Relaxed crystal structures

Ti2PTe2 (P-3m1), relaxed in r2SCAN+D4:
{"group": "P-3m1", "cell": {"a": 3.634, "c": 9.815}, "sites": [["P", "1a", 0, 0, 0], ["Ti", "2d", "1/3", "2/3", 0.1349], ["Te", "2d", "2/3", "1/3", 0.3193]]}

NbTe2 (P-3m1), relaxed in r2SCAN+D4:
{"group": "P-3m1", "cell": {"a": 3.713, "c": 28.332}, "sites": [["Nb", "2c", 0, 0, 0.1248], ["Te", "2d", "1/3", "2/3", 0.0606], ["Te", "2d", "1/3", "2/3", 0.1891], ["Nb", "2d", "1/3", "2/3", 0.3743], ["Te", "2d", "2/3", "1/3", 0.31], ["Te", "2d", "2/3", "1/3", 0.4386]]}

TaTe2 (P-3m1), relaxed in r2SCAN+D4:
{"group": "P-3m1", "cell": {"a": 3.696, "c": 28.473}, "sites": [["Ta", "2c", 0, 0, 0.1251], ["Te", "2d", "1/3", "2/3", 0.0613], ["Te", "2d", "1/3", "2/3", 0.1889], ["Ta", "2d", "1/3", "2/3", 0.3746], ["Te", "2d", "2/3", "1/3", 0.3108], ["Te", "2d", "2/3", "1/3", 0.4384]]}

Ti5Te6 (C2/m), relaxed in r2SCAN+D4:
{"group": "C2/m", "cell": {"a": 41.174, "b": 3.885, "c": 6.8, "beta": 99.48}, "sites": [["Ti", "2a", 0, 0, 0], ["Ti", "2d", 0, 0.5, 0.5], ["Ti", "4i", 0.0851, 0, 0.105], ["Ti", "4i", 0.1706, 0, 0.1401], ["Ti", "4i", 0.3295, 0, 0.2987], ["Ti", "4i", 0.4144, 0, 0.4338], ["Te", "4i", 0.0437, 0, 0.7105], ["Te", "4i", 0.1293, 0, 0.4626], ["Te", "4i", 0.2126, 0, 0.8717], ["Te", "4i", 0.2943, 0, 0.626], ["Te", "4i", 0.3753, 0, 0.0411], ["Te", "4i", 0.4586, 0, 0.7905]]}

TaTeSe (P-3m1), relaxed in r2SCAN+D4:
{"group": "P-3m1", "cell": {"a": 3.578, "c": 13.783}, "sites": [["Ta", "2c", 0, 0, 0.2267], ["Se", "2d", "1/3", "2/3", 0.1122], ["Te", "2d", "1/3", "2/3", 0.3642]]}
